Relaxed structures: I41/a SrZnF4(001) on P-43m Cu3NbS4(100)

2 cells of SrZnF4(001) on 2 of Cu3NbS4(100), with [1-10] along [011]; the film is strained by +0.4% and +0.4% in the plane and −0.6% along its normal. The learned potential PET-MAD placed the film on the substrate, for up to three pairs of terminations. DFT then relaxed up to 6 Å on each side of the interface, with the rest of the substrate held and the rest of the film rigid, and the same atoms of each slab alone.

The interface (24 Cu, 56 F, 8 Nb, 32 S, 14 Sr and 14 Zn atoms), relaxed in r2SCAN+rVV10:
148
Lattice="5.4478 5.4478 0 -5.4478 5.4478 0 0 0 56" pbc="T T F"
Cu 2.723 2.729 7.344
S 1.376 1.378 8.504
S -1.334 4.114 8.507
S 1.337 6.786 8.505
S -1.372 9.522 8.502
Nb -2.721 2.725 9.687
Cu 0 2.785 9.835
Cu -2.665 5.447 9.834
Cu 2.659 5.452 9.835
Cu 0.005 8.108 9.838
Nb 2.727 2.726 9.872
S 4.041 6.854 11.087
S 1.407 9.488 11.088
S 1.392 4.055 11.192
S -1.394 6.839 11.193
Cu -2.723 2.725 12.485
Cu 2.723 2.725 12.557
S 1.389 1.389 13.909
S -1.389 4.059 13.909
S 4.058 4.059 13.909
S 1.389 6.837 13.909
Nb -2.724 2.724 15.244
Cu 0 2.724 15.244
Nb 2.724 2.724 15.244
Cu -2.724 5.448 15.244
Cu 2.724 5.448 15.244
Cu 0 8.172 15.244
S -1.389 1.389 16.579
S -4.059 4.059 16.579
S 1.389 4.059 16.579
S -1.389 6.837 16.579
Cu -2.724 2.724 17.968
Cu 2.724 2.724 17.968
S 1.389 1.389 19.357
S -1.389 4.059 19.357
S 4.058 4.059 19.357
S 1.389 6.837 19.357
Nb -2.724 2.724 20.692
Cu 0 2.724 20.692
Nb 2.724 2.724 20.692
Cu -2.724 5.448 20.692
Cu 2.724 5.448 20.692
Cu 0 8.172 20.692
S -1.389 1.389 22.026
S -4.059 4.059 22.026
S 1.389 4.059 22.026
S -1.389 6.837 22.026
Cu 2.721 8.168 23.365
Cu 2.72 2.72 23.478
S -1.387 4.071 24.72
S 1.378 6.813 24.716
S 4.007 4.028 24.882
S -4.018 6.856 24.88
Nb 2.718 8.165 26.026
Cu 0.002 2.796 26.076
Cu -2.643 5.445 26.113
Cu 2.628 5.436 26.114
Cu -0.013 8.083 26.073
Nb -2.729 8.165 26.313
S -1.369 1.385 27.377
S 1.353 9.495 27.375
S 1.277 4.122 27.46
S -1.288 6.756 27.457
Cu 2.708 8.158 28.567
F 3.799 4.194 29.465
F -3.81 6.67 29.468
F -1.795 4.055 29.769
F 1.768 6.803 29.759
Sr 0.09 2.713 30.381
Sr -0.133 8.12 30.38
Zn 2.798 5.359 30.512
Zn -2.84 5.487 30.525
F -4.199 4.429 31.388
F 1.344 4.493 31.425
F -1.384 6.348 31.44
F 4.155 6.408 31.394
F 1.415 1.723 32.281
F -1.453 9.106 32.282
F -1.272 3.533 32.393
F 1.238 7.297 32.389
Sr -0.017 5.415 33.313
Zn -2.74 8.136 33.337
Zn 2.707 8.137 33.282
Sr -0.02 10.862 33.295
F 1.779 4.047 34.315
F -3.629 4.095 34.273
F 3.591 6.734 34.278
F -1.814 6.78 34.32
F 0.909 1.337 35.179
F -0.946 4.041 35.179
F 0.909 6.785 35.179
F -0.946 9.489 35.179
Zn -0.02 2.688 36.185
Sr -2.742 5.411 36.181
Sr 2.705 5.411 36.181
Zn -0.02 8.136 36.185
F -1.371 1.757 37.188
F 1.337 3.615 37.184
F -1.371 7.204 37.188
F 1.337 9.063 37.184
F -1.368 4.479 38.043
F 4.08 4.479 38.043
F -4.112 6.34 38.048
F 1.336 6.341 38.048
Zn -0.019 5.413 39.049
Zn -0.019 10.86 39.049
Sr -2.743 8.137 39.053
Sr 2.705 8.137 39.053
F -0.948 1.318 40.054
F 0.909 4.06 40.055
F -0.947 6.766 40.054
F 0.909 9.508 40.055
F -1.815 4.061 40.918
F 3.633 4.061 40.918
F -3.67 6.765 40.918
F 1.778 6.765 40.918
Sr -0.019 2.687 41.919
Zn -2.744 5.412 41.924
Zn 2.704 5.412 41.924
Sr -0.019 8.135 41.919
F -4.095 4.481 42.927
F 1.353 4.481 42.927
F -1.387 6.339 42.923
F 4.061 6.339 42.923
F 1.322 1.777 43.81
F -1.351 3.594 43.816
F 1.322 7.225 43.81
F -1.351 9.041 43.816
Sr -0.021 5.415 44.814
Zn -2.745 8.139 44.783
Zn 2.703 8.139 44.783
Sr -0.021 10.862 44.814
F -3.623 4.091 45.759
F 1.825 4.091 45.759
F -1.859 6.744 45.759
F 3.588 6.744 45.759
F 0.918 1.315 46.735
F -0.949 4.077 46.74
F 0.918 6.762 46.735
F -0.949 9.525 46.74
Zn -0.018 2.692 47.735
Sr -2.743 5.417 47.67
Sr 2.705 5.417 47.67
Zn -0.018 8.14 47.735
F -1.301 1.628 48.621
F 1.265 3.756 48.62
F -1.301 7.075 48.621
F 1.265 9.204 48.62

The strained slab of I41/a SrZnF4(001) alone (56 F, 14 Sr and 14 Zn atoms), relaxed in r2SCAN+rVV10:
84
Lattice="5.4478 5.4478 0 -5.4478 5.4478 0 0 0 33.6" pbc="T T F"
F -1.683 4.135 7.231
F 3.763 4.137 7.232
F -3.81 6.703 7.233
F 1.637 6.705 7.233
Zn -2.752 5.415 8.119
Zn 2.695 5.417 8.119
Sr -0.029 2.688 8.178
Sr -0.031 8.137 8.178
F -4.131 4.476 9.113
F 1.316 4.477 9.113
F -1.37 6.349 9.115
F 4.078 6.349 9.116
F 1.3 1.804 10.089
F -1.351 3.57 10.09
F 1.3 7.251 10.088
F -1.35 9.017 10.091
Sr -0.028 5.411 11.037
Sr -0.028 10.859 11.037
Zn -2.75 8.136 11.062
Zn 2.697 8.136 11.062
F -3.655 4.078 12.034
F 1.793 4.078 12.034
F -1.842 6.75 12.037
F 3.605 6.75 12.037
F 0.901 1.336 12.927
F -0.954 4.04 12.927
F 0.901 6.784 12.927
F -0.954 9.488 12.927
Zn -0.028 2.687 13.933
Sr -2.75 5.41 13.928
Sr 2.698 5.41 13.928
Zn -0.028 8.135 13.933
F -1.379 1.756 14.936
F 1.33 3.614 14.932
F -1.379 7.203 14.936
F 1.33 9.062 14.932
F -1.375 4.478 15.791
F 4.072 4.478 15.791
F -4.119 6.34 15.795
F 1.329 6.34 15.795
Zn -0.027 5.412 16.797
Sr -2.75 8.136 16.8
Sr 2.697 8.136 16.8
Zn -0.027 10.859 16.797
F -0.955 1.317 17.802
F 0.902 4.059 17.803
F -0.955 6.765 17.802
F 0.902 9.507 17.803
F -1.822 4.06 18.666
F 3.625 4.06 18.666
F -3.678 6.764 18.666
F 1.77 6.764 18.666
Sr -0.026 2.686 19.667
Zn -2.752 5.411 19.672
Zn 2.696 5.411 19.672
Sr -0.026 8.134 19.667
F -4.103 4.48 20.674
F 1.345 4.48 20.674
F -1.394 6.338 20.671
F 4.053 6.338 20.671
F 1.315 1.776 21.558
F -1.359 3.593 21.564
F 1.315 7.224 21.558
F -1.359 9.041 21.564
Zn -2.752 8.138 22.531
Zn 2.695 8.138 22.531
Sr -0.028 5.414 22.562
Sr -0.028 10.861 22.562
F -3.63 4.09 23.507
F 1.817 4.09 23.507
F -1.867 6.743 23.507
F 3.581 6.743 23.507
F 0.911 1.314 24.483
F -0.957 4.076 24.488
F 0.911 6.761 24.483
F -0.957 9.524 24.488
Sr -2.75 5.416 25.418
Sr 2.697 5.416 25.418
Zn -0.025 2.691 25.483
Zn -0.025 8.139 25.483
F -1.309 1.627 26.369
F 1.258 3.755 26.368
F -1.309 7.074 26.369
F 1.258 9.203 26.368
